Relaxed structures from a DFT study of an interstitial N2 molecule in amorphous InGaZnO4 of low density (5.53 g/cm³)

They can include metastable forms and reference structures, such as a clean host or a free molecule. Learned potentials proposed many of the starting structures, and made any amorphous part.

A periodic cell (Ga24In24N2O96Zn24), relaxed in r2SCAN:
170
Lattice="13.157 0 0 0 13.157 0 0 0 13.157" pbc="T T T"
O 10.483 9.796 0.075
O 7.893 12.222 0.064
In 4.71 8.351 0.287
Zn 3.542 12.959 0.312
O 2.589 4.804 0.353
O 8.849 4.939 0.37
Zn 0.366 13.134 0.366
O 3.295 1.653 0.722
O 6.456 1.698 0.68
Zn 4.938 2.841 0.749
Ga 9.417 13.107 0.702
In 7.92 3.138 0.762
In 2.199 10.249 0.752
O 10.832 6.933 0.895
Zn 9.445 8.342 0.979
In 6.179 11.412 0.997
In 6.841 6.23 1.088
Ga 12.011 10.234 1.062
O 0.758 6.407 1.549
O 3.085 8.505 1.492
O 4.016 11.496 1.49
O 12.399 11.989 1.486
O 5.987 4.377 1.676
In 10.547 4.844 1.667
Ga 0.072 2.502 1.809
O 11.532 2.972 2.015
Ga 2.083 5.278 2.103
O 5.786 7.821 2.107
Zn 12.35 7.224 2.306
O 9.797 0.284 2.396
O 0.928 0.943 2.376
Zn 2.648 1.921 2.558
O 11.924 9.127 2.572
O 1.369 10.633 2.627
O 1.41 3.585 2.679
O 8.923 3.584 2.725
O 8.097 6.416 2.685
O 9.059 8.999 2.775
O 6.675 10.845 2.868
Zn 10.172 2.078 3.033
O 4.352 2.765 3.139
O 3.568 5.752 3.104
Ga 4.953 4.524 3.22
O 11.591 5.643 3.321
In 3.993 8 3.31
In 0.27 12.308 3.333
Zn 3.679 11.827 3.384
In 7.368 8.216 3.649
Ga 10.54 9.348 3.796
O 5.035 13.126 4.005
In 8.126 5.032 4.18
O 2.016 7.925 4.17
Ga 1.798 9.788 4.206
Ga 6.619 12.077 4.181
Zn 9.944 12.683 4.163
O 3.646 10.047 4.269
O 2.133 12.484 4.43
Ga 4.71 1.668 4.614
O 5.94 4.975 4.72
O 10.159 10.879 4.718
O 8.024 13.09 4.747
Zn 1.493 3.306 4.809
Ga 12.294 4.81 4.787
O 5.568 8.21 4.817
O 12.068 12.941 4.809
O 10.211 1.585 4.912
O 12.72 2.968 5.098
O 2.853 1.944 5.172
O 1.006 5.179 5.175
O 8.163 6.903 5.317
O 11.079 8.352 5.262
O 0.463 10.374 5.278
In 8.264 1.776 5.636
Ga 1.912 6.773 5.59
O 6.043 2.178 5.715
Zn 4.954 9.924 5.699
O 6.441 11.071 5.7
Ga 11.885 1.435 5.81
Zn 5.446 6.6 5.801
Ga 2.158 0.355 5.903
O 8.34 3.844 5.865
Zn 12.711 8.917 6.104
O 11.444 5.552 6.224
Zn 12.857 11.841 6.297
O 3.552 6.499 6.385
In 9.913 7.03 6.402
Zn 10.073 10.461 6.54
O 0.731 7.585 6.744
O 0.506 0.452 6.763
In 6.469 3.957 6.77
Zn 7.189 12.275 6.946
N 3.934 3.478 7.381
O 3.012 0.007 7.525
O 8.139 0.892 7.532
O 11.895 10.586 7.505
O 11.124 1.431 7.582
O 5.945 5.864 7.6
In 12.998 5.916 7.628
O 4.388 10.318 7.561
O 9.636 8.838 7.661
O 8.728 11.341 7.755
N 3.254 2.791 7.891
O 6.884 8.575 8.034
O 8.97 6.02 8.138
Zn 9.644 0.004 8.317
Ga 4.264 12.031 8.264
O 5.88 12.874 8.295
In 3.661 6.144 8.434
O 1.682 5.457 8.467
Ga 7.321 6.779 8.473
O 0.507 2.577 8.645
O 6.52 3.027 8.616
O 11.609 7.158 8.593
Ga 8.292 9.755 8.591
Ga 5.231 9.2 8.731
Ga 11.83 2.651 8.769
O 11.722 4.503 8.822
Zn 11.252 8.993 8.786
In 1.455 0.772 8.852
Ga 6.866 1.189 8.968
Ga 10.489 5.822 9.188
Zn 12.203 11.565 9.215
O 3.942 8.026 9.344
Zn 1.288 4.029 9.579
O 0.61 12.356 9.8
O 10.561 12.417 9.816
O 3.646 11.838 10.028
O 4.23 5.078 10.105
O 6.059 9.984 10.135
O 8.157 0.7 10.303
O 7.165 6.909 10.29
O 1.364 9.42 10.433
O 8.817 9.692 10.38
O 11.758 9.891 10.434
O 5.671 1.445 10.534
In 5.627 3.557 10.458
O 2.53 1.528 10.582
O 11.392 2.347 10.556
Zn 4.081 0.445 10.79
Ga 2.828 8.39 10.793
Zn 1.856 11.362 10.845
O 10.079 6.048 10.955
In 10.067 0.937 11.138
O 0.977 4.103 11.411
In 7.258 8.745 11.406
Ga 13.038 9.011 11.445
Zn 4.899 10.87 11.389
In 10.153 10.889 11.46
In 8.163 5.648 11.637
O 12.716 7.209 11.647
O 7.224 3.854 11.715
O 2.587 6.793 11.663
Zn 12.383 3.213 11.939
Ga 3.903 5.444 12.03
In 6.974 0.677 12.092
O 3.523 9.565 12.07
O 4.314 3.573 12.164
In 2.302 2.713 12.325
Ga 11.224 6.374 12.347
O 5.167 12.567 12.357
O 10.638 12.612 12.534
In 0.906 5.887 12.648
O 5.296 6.485 12.71
O 1.872 12.092 12.75
O 9.078 1.605 12.942
O 8.059 7.507 12.913
O 6.139 9.761 12.869
O 11.982 4.794 12.972
O 0.325 1.983 13.137
O 0.257 9.656 13.126

A periodic cell (Ga24In24N2O96Zn24), relaxed in HSE06:
170
Lattice="13.157 0 0 0 13.157 0 0 0 13.157" pbc="T T T"
O 10.471 9.802 0.092
O 7.866 12.25 0.066
O 2.591 4.817 0.342
O 8.942 4.892 0.337
In 4.692 8.387 0.3
Zn 3.538 12.968 0.301
Zn 0.369 13.135 0.353
O 6.472 1.743 0.643
O 3.318 1.678 0.681
Zn 4.955 2.883 0.677
In 7.952 3.147 0.739
Ga 9.401 13.108 0.691
In 2.178 10.271 0.779
O 10.83 6.918 0.894
Zn 9.445 8.327 0.99
In 6.163 11.427 0.982
In 6.768 6.242 1.074
Ga 12.002 10.239 1.073
O 0.764 6.41 1.539
O 3.087 8.549 1.51
O 3.998 11.516 1.489
O 12.42 11.988 1.484
O 5.951 4.391 1.657
In 10.579 4.82 1.665
Ga 0.089 2.501 1.797
O 11.554 2.965 2.027
Ga 2.087 5.283 2.091
O 5.769 7.831 2.113
Zn 12.345 7.217 2.292
O 9.842 0.273 2.367
O 0.959 0.951 2.357
Zn 2.675 1.956 2.506
O 11.89 9.124 2.572
O 1.416 3.588 2.662
O 8.927 3.569 2.709
O 8.036 6.359 2.654
O 1.352 10.633 2.655
O 9.033 8.954 2.8
O 6.654 10.934 2.847
Zn 10.178 2.063 3.028
O 3.566 5.766 3.093
O 4.33 2.787 3.184
Ga 4.942 4.532 3.215
O 11.593 5.628 3.32
In 3.995 8.019 3.314
In 0.288 12.338 3.319
Zn 3.696 11.843 3.394
In 7.37 8.126 3.656
Ga 10.514 9.35 3.798
O 5.011 0.012 4.023
Zn 9.926 12.677 4.139
In 8.117 4.988 4.153
O 2.053 7.945 4.204
Ga 1.826 9.812 4.23
Ga 6.604 12.142 4.17
O 3.67 10.058 4.268
O 2.127 12.481 4.44
Ga 4.69 1.698 4.653
O 5.947 4.972 4.701
O 10.152 10.881 4.718
O 8.021 13.153 4.664
Zn 1.49 3.296 4.805
Ga 12.304 4.813 4.79
O 5.582 8.192 4.821
O 12.095 12.939 4.799
O 10.216 1.572 4.912
O 12.717 2.973 5.116
O 1.015 5.178 5.145
O 2.845 1.948 5.224
O 8.211 6.855 5.271
O 11.06 8.373 5.277
O 0.517 10.348 5.343
In 8.27 1.763 5.646
Ga 1.919 6.758 5.587
O 6.037 2.196 5.741
Zn 4.993 9.929 5.688
O 6.427 11.138 5.685
Ga 11.884 1.427 5.804
O 8.337 3.821 5.844
Zn 5.425 6.571 5.799
Ga 2.153 0.35 5.914
Zn 12.726 8.886 6.074
O 11.466 5.578 6.222
Zn 12.868 11.826 6.289
O 3.546 6.47 6.404
In 9.915 7.019 6.391
Zn 10.08 10.439 6.542
O 0.734 7.557 6.737
O 0.505 0.438 6.774
In 6.496 3.955 6.781
Zn 7.162 12.252 7.001
N 3.948 3.461 7.422
O 8.123 0.866 7.527
O 11.883 10.599 7.521
O 2.999 13.144 7.536
O 11.114 1.423 7.575
O 5.985 5.856 7.584
In 12.995 5.92 7.641
O 4.427 10.316 7.561
O 9.651 8.814 7.675
O 8.719 11.311 7.758
N 3.259 2.775 7.907
O 8.991 6.032 8.136
O 6.896 8.567 8.062
Ga 4.255 12.02 8.266
O 5.862 12.882 8.335
Zn 9.641 13.144 8.306
In 3.624 6.151 8.444
O 1.667 5.436 8.465
Ga 7.334 6.768 8.485
O 6.553 3.038 8.629
O 11.645 7.149 8.64
Ga 8.318 9.728 8.607
O 0.482 2.54 8.667
Ga 5.232 9.186 8.739
Ga 11.809 2.636 8.77
O 11.71 4.488 8.802
Zn 11.294 8.99 8.77
In 1.447 0.754 8.853
Ga 6.867 1.199 8.977
Ga 10.501 5.82 9.189
Zn 12.188 11.566 9.236
O 3.911 8.035 9.324
Zn 1.254 4.007 9.568
O 0.6 12.356 9.806
O 10.54 12.412 9.823
O 3.642 11.837 10.028
O 4.279 5.119 10.083
O 6.029 9.941 10.165
O 8.15 0.721 10.312
O 7.206 6.905 10.3
O 1.353 9.419 10.449
O 8.789 9.701 10.408
O 11.749 9.881 10.45
O 5.676 1.479 10.541
In 5.649 3.587 10.45
O 2.524 1.512 10.576
O 11.365 2.343 10.557
Zn 4.097 0.455 10.756
Ga 2.819 8.394 10.792
Zn 1.852 11.363 10.845
O 10.101 6.033 10.958
In 10.058 0.923 11.137
O 0.983 4.097 11.405
In 7.242 8.73 11.42
Zn 4.883 10.87 11.392
Ga 13.034 9.01 11.464
In 10.152 10.869 11.467
O 2.563 6.782 11.624
O 7.189 3.924 11.749
In 8.201 5.661 11.66
O 12.721 7.213 11.681
Zn 12.385 3.202 11.932
Ga 3.894 5.466 12
In 6.966 0.683 12.087
O 4.288 3.601 12.113
O 3.512 9.558 12.073
In 2.303 2.711 12.295
O 5.164 12.574 12.348
Ga 11.237 6.355 12.355
O 10.607 12.594 12.521
In 0.91 5.877 12.645
O 5.25 6.529 12.712
O 1.872 12.087 12.754
O 9.087 1.603 12.932
O 8.032 7.484 12.928
O 6.138 9.76 12.883
O 12.015 4.789 12.973
O 0.334 1.983 13.13
O 0.249 9.668 13.138
